Relaxed structures from a DFT study of an O vacancy in amorphous In-Ga oxide (In:Ga = 1:2)

They can include metastable forms and reference structures, such as a clean host or a free molecule. Learned potentials proposed many of the starting structures, and made any amorphous part.

A periodic cell (Ga48In24O107), relaxed in r2SCAN:
179
Lattice="13.1128 0 0 0 13.1128 0 0 0 13.1128" pbc="T T T"
Ga 6.178 8.558 0.026
O 7.752 11.816 0.115
O 12.471 12.578 0.106
Ga 2.04 6.938 0.233
In 11.783 10.633 0.354
O 1.964 11.011 0.371
In 7.082 5.06 0.473
O 11.373 7.216 0.485
In 12.879 3.892 0.586
O 10.81 4.207 0.648
O 3.409 5.788 0.597
O 7.802 9.065 0.724
Ga 1.153 12.704 0.739
O 8.185 3.265 0.819
O 2.984 2.778 0.929
In 9.376 7.763 0.863
O 5.745 0.705 1.128
O 4.741 8.802 1.142
In 11.264 0.943 1.169
In 3.941 10.962 1.322
O 10.223 9.817 1.433
O 1.062 7.85 1.462
Ga 4.094 1.453 1.594
O 13.008 2.035 1.63
Ga 12.571 6.987 1.842
In 8.766 11.308 1.845
O 3.139 13.012 1.897
Ga 9.553 3.949 2.085
In 3.865 4.373 2.109
O 13.101 5.263 2.116
O 8.27 5.41 2.208
O 5.557 5.804 2.251
O 12.64 10.278 2.432
O 10.68 12.453 2.434
O 10.232 2.27 2.524
O 8.175 0.09 2.584
Ga 4.782 7.591 2.579
O 5.678 11.371 2.555
O 0.547 12.806 2.583
Ga 6.392 -0.001 2.752
O 9.891 7.758 2.9
O 4.708 2.601 2.974
O 2.835 10.444 3.041
In 1.33 9.085 3.089
Ga 11.046 9.241 3.091
Ga 0.143 1.489 3.432
O 3.161 7.379 3.384
O 12.455 7.945 3.474
Ga 12.175 11.803 3.52
O 2.409 4.11 3.608
Ga 0.66 4.625 3.642
Ga 6.865 5.33 3.589
O 6.005 8.438 3.73
O 8.131 10.362 3.661
O 10.313 4.86 3.846
In 2.281 12.369 3.779
Ga 6.291 10.259 3.891
In 9.663 0.88 3.96
O 12.771 3.166 4.142
O 7.117 3.619 4.238
Ga 9.6 6.553 4.216
O 1.806 1.309 4.365
O 10.805 10.531 4.442
O 11.932 0.474 4.472
O 5.972 0.583 4.466
Ga 5.737 2.419 4.625
O 7.832 6.485 4.684
O 0.587 5.851 4.927
O 5.383 5.869 4.923
Ga 2.628 2.827 4.953
Ga 11.206 3.659 5.004
O 0.334 11.431 5.005
Ga 9.104 11.027 5.063
Ga 3.056 7.412 5.222
O 1.534 8.561 5.25
O 8.645 12.773 5.33
O 9.851 2.486 5.417
Ga 6.267 7.484 5.371
O 4.314 3.191 5.642
In 12.642 7.485 5.571
O 6.076 11.024 5.558
O 2.894 11.769 5.604
O 10.476 7.375 5.665
O 4.55 8.281 5.948
In 8.269 3.665 6.093
Ga 6.947 0.075 6.242
Ga 4.425 4.996 6.223
O 2.832 5.908 6.311
O 6.768 2.077 6.417
O 1.655 3.421 6.437
Ga 4.498 11.479 6.362
In 12.716 12.829 6.368
O 12.003 4.336 6.51
In 1.516 10.257 6.473
Ga 0.986 5.135 6.612
O 9.111 10.172 6.728
Ga 10.448 8.827 6.859
O 7.171 7.816 6.955
O 12.263 8.989 7.018
O 5.089 13.006 7.188
O 0.073 6.494 7.443
O 10.934 12.751 7.519
O 3.554 10.322 7.562
O 13.009 1.292 7.674
O 5.462 4.926 7.726
In 8.444 6.152 7.745
Ga 4.688 8.78 7.72
O 7.814 12.556 7.822
Ga 1.274 2.447 7.991
Ga 7.762 9.33 7.955
O 0.936 11.631 7.954
In 6.103 3.036 8.258
Ga 11.707 4.228 8.286
O 9.423 8.063 8.262
O 6.041 9.844 8.385
Ga 9.495 11.756 8.392
O 1.555 8.996 8.528
Ga 4.113 0.57 8.617
O 2.834 1.811 8.556
O 4.363 7.252 8.611
Ga 0.114 7.84 8.685
Ga 11.474 0.923 8.767
O 8.045 2.476 8.835
O 0.425 3.958 8.815
O 10.036 5.01 8.766
O 10.924 10.522 8.986
O 10.994 2.641 9.05
Ga 2.484 10.677 9.188
Ga 5.448 5.861 9.45
O 8.524 10.295 9.426
O 5.546 1.419 9.452
Ga 9.387 3.429 9.521
In 12.722 11.247 9.544
In 7.489 0.52 9.599
O 7.273 6.46 9.613
O 9.526 0.011 9.838
Ga 10.151 8.998 9.771
O 3.647 12.295 9.82
O 11.816 8.136 9.878
O 5.796 4.022 10.137
O 1.014 6.756 10.093
In 2.928 7.673 10.12
O 3.667 9.637 10.193
O 12.111 0.012 10.274
In 5.419 10.642 10.273
O 1.306 10.932 10.649
In 0.824 4.696 10.783
O 4.333 6.292 10.899
O 6.736 12.115 10.858
O 11.735 5.298 11.119
Ga 7.851 7.11 11.243
Ga 5.553 2.624 11.319
O 9.239 3.533 11.335
O 2.809 3.963 11.3
O 9.207 8.435 11.3
Ga 10.603 12.865 11.349
O 6.473 9.298 11.473
Ga 3.443 12.926 11.607
In 12.431 7.268 11.693
In 8.275 10.451 11.688
O 7.059 1.476 11.787
O 4.12 1.555 11.785
O 10.307 11.151 11.934
O 0.534 2.983 12.047
Ga 10.288 4.878 12.124
Ga 4.083 5.006 12.123
O 2.419 8.271 12.14
Ga 1.473 9.848 12.156
Ga 2.343 2.413 12.306
O 12.833 9.309 12.292
O 1.938 0.511 12.418
Ga 8.614 2.22 12.534
O 8.91 6.065 12.507
O 4.656 11.838 12.538
O 10.034 1.031 12.589
O 6.506 6.821 12.552
O 0.696 5.852 12.677
Ga 6.348 12.866 12.659
O 5.436 3.937 12.822

A periodic cell (Ga48In24O107), relaxed in HSE06:
179
Lattice="13.1128 0 0 0 13.1128 0 0 0 13.1128" pbc="T T T"
Ga 6.191 8.549 0.026
O 7.75 11.793 0.12
O 12.457 12.565 0.115
Ga 2.048 6.945 0.231
In 11.776 10.625 0.35
O 1.981 11.032 0.344
In 7.081 5.059 0.472
O 11.384 7.233 0.487
In 12.859 3.883 0.599
O 3.399 5.775 0.596
O 10.807 4.216 0.652
O 7.828 9.038 0.694
Ga 1.134 12.695 0.727
O 8.192 3.277 0.788
O 3.007 2.78 0.931
In 9.397 7.763 0.861
O 5.758 0.705 1.135
In 11.249 0.935 1.17
O 4.771 8.807 1.154
In 3.942 10.984 1.331
O 10.226 9.829 1.44
O 1.084 7.842 1.479
Ga 4.112 1.46 1.604
O 12.97 2.035 1.639
Ga 12.587 6.993 1.835
In 8.78 11.322 1.846
O 3.176 13.02 1.932
Ga 9.542 3.943 2.076
In 3.856 4.378 2.116
O 13.111 5.264 2.102
O 8.247 5.386 2.206
O 5.539 5.808 2.271
O 12.641 10.284 2.431
O 10.682 12.462 2.437
O 10.203 2.26 2.51
O 8.177 0.079 2.593
Ga 4.794 7.604 2.593
O 5.671 11.377 2.569
O 0.557 12.813 2.574
Ga 6.395 13.11 2.757
O 9.902 7.755 2.886
O 4.719 2.621 2.968
O 2.803 10.461 3.011
In 1.325 9.092 3.087
Ga 11.049 9.244 3.088
Ga 0.134 1.492 3.433
O 3.177 7.402 3.397
O 12.46 7.952 3.465
Ga 12.178 11.807 3.514
O 2.396 4.107 3.602
Ga 0.649 4.63 3.636
Ga 6.856 5.335 3.595
O 8.132 10.381 3.654
O 10.305 4.86 3.833
O 6.003 8.45 3.755
In 2.281 12.381 3.771
Ga 6.298 10.268 3.896
In 9.657 0.885 3.958
O 12.759 3.175 4.133
Ga 9.599 6.552 4.203
O 7.102 3.631 4.258
O 1.794 1.318 4.366
O 10.803 10.537 4.427
O 11.931 0.477 4.467
O 5.991 0.601 4.467
Ga 5.727 2.429 4.625
O 7.832 6.497 4.665
O 0.571 5.856 4.917
O 5.396 5.873 4.947
Ga 2.609 2.836 4.958
Ga 11.196 3.67 4.999
O 0.326 11.449 5.011
Ga 9.108 11.03 5.06
Ga 3.065 7.434 5.226
O 1.537 8.58 5.245
O 8.653 12.776 5.327
O 9.834 2.502 5.396
Ga 6.275 7.485 5.385
O 4.298 3.198 5.628
O 10.489 7.371 5.636
In 12.648 7.497 5.566
O 6.072 11.04 5.553
O 2.902 11.746 5.574
O 4.555 8.278 5.972
In 8.255 3.666 6.089
Ga 6.952 0.087 6.243
Ga 4.425 4.995 6.226
O 2.835 5.915 6.29
O 6.763 2.087 6.431
O 1.648 3.437 6.448
Ga 4.498 11.488 6.36
In 12.7 12.832 6.361
O 11.991 4.337 6.506
In 1.523 10.274 6.462
Ga 1.002 5.158 6.592
O 9.109 10.148 6.709
Ga 10.435 8.802 6.839
O 7.189 7.805 6.961
O 12.241 8.977 7.007
O 5.079 13.009 7.19
O 0.093 6.502 7.43
O 10.945 12.738 7.536
O 3.557 10.335 7.56
O 13.017 1.282 7.668
O 5.429 4.897 7.744
Ga 4.674 8.784 7.739
In 8.44 6.138 7.764
O 7.821 12.562 7.818
Ga 7.764 9.327 7.948
O 0.93 11.63 7.939
Ga 1.268 2.455 7.997
In 6.107 3.028 8.275
Ga 11.704 4.208 8.275
O 9.434 8.046 8.255
O 6.043 9.829 8.393
Ga 9.495 11.753 8.414
O 2.821 1.793 8.536
O 1.553 9.007 8.496
Ga 4.104 0.564 8.626
O 4.366 7.251 8.627
Ga 0.135 7.834 8.684
Ga 11.494 0.917 8.765
O 0.403 3.937 8.845
O 10.039 4.988 8.765
O 8.03 2.463 8.867
O 10.982 2.621 9.023
O 10.926 10.525 9.012
Ga 2.48 10.661 9.182
O 5.543 1.409 9.447
O 8.526 10.288 9.41
Ga 9.389 3.412 9.516
Ga 5.446 5.846 9.455
In 12.725 11.256 9.516
In 7.474 0.502 9.595
O 7.276 6.435 9.621
Ga 10.164 8.981 9.755
O 3.635 12.295 9.835
O 11.838 8.134 9.881
O 9.502 13.105 9.852
O 5.788 4.008 10.143
O 1.041 6.756 10.082
In 2.947 7.662 10.139
O 3.677 9.627 10.17
In 5.424 10.631 10.27
O 12.095 13.111 10.273
O 1.287 10.898 10.627
In 0.819 4.705 10.795
O 4.338 6.279 10.905
O 6.724 12.108 10.86
O 11.74 5.311 11.135
Ga 7.867 7.092 11.243
Ga 5.557 2.619 11.33
O 9.266 3.52 11.329
O 2.796 3.969 11.307
O 9.2 8.43 11.269
Ga 10.588 12.852 11.348
O 6.467 9.316 11.488
Ga 3.448 12.936 11.617
In 12.436 7.273 11.695
In 8.277 10.433 11.692
O 7.057 1.467 11.794
O 4.111 1.566 11.776
O 10.293 11.148 11.95
O 0.541 3.007 12.075
Ga 10.291 4.875 12.124
Ga 4.079 4.997 12.127
O 2.427 8.281 12.142
Ga 1.472 9.852 12.155
Ga 2.345 2.422 12.319
O 12.842 9.302 12.32
O 1.945 0.521 12.439
Ga 8.618 2.216 12.519
O 8.924 6.067 12.507
O 6.523 6.816 12.549
O 10.033 1.023 12.589
O 4.656 11.859 12.559
O 0.698 5.883 12.666
Ga 6.355 12.854 12.668
O 5.445 3.945 12.816
